Relaxed surfaces of ScHf2Sb (Cmcm)

Miller indices refer to the conventional cell with roughly a = 4.2 Å, b = 20.4 Å, c = 4.3 Å. A slab's termination, or an adsorbate's site, needn't be the most stable one. Unless it was free, the lattice is the bulk crystal's, which may come from another functional.

A (010) slab (4 Hf, 2 Sb and 2 Sc atoms), relaxed in r2SCAN:
8
Lattice="4.2375 0 0 0 4.2509 0 0 0 22.7899" pbc="T T F"
Sc 0 1.063 7.774
Sb 2.119 3.188 7.934
Hf 0 3.188 10.231
Hf 2.119 1.063 10.286
Hf 2.119 3.188 12.504
Hf 0 1.063 12.559
Sb 2.119 1.063 14.856
Sc 0 3.188 15.016

A (010) slab with H added as an adsorbate (1 H, 8 Hf, 4 Sb and 4 Sc atoms), relaxed in r2SCAN with the first 8 atoms held:
17
Lattice="4.2375 4.2509 0 -4.2375 4.2509 0 0 0 22.7899" pbc="T T F"
Sc 0 1.063 6.524
Sc 0 5.314 6.524
Sb -2.119 3.188 6.684
Sb 2.119 3.188 6.684
Hf 0 3.188 8.981
Hf -2.119 5.314 9.036
Hf 2.119 5.314 9.036
Hf 0 7.439 8.981
Hf -2.111 3.188 11.238
Hf 2.111 3.188 11.238
Hf 0 1.06 11.292
Hf 0 5.317 11.292
Sb -2.118 5.314 13.574
Sb 2.119 5.313 13.574
Sc 0 3.188 13.881
Sc 0.001 7.439 14.092
H -0.017 7.439 15.921
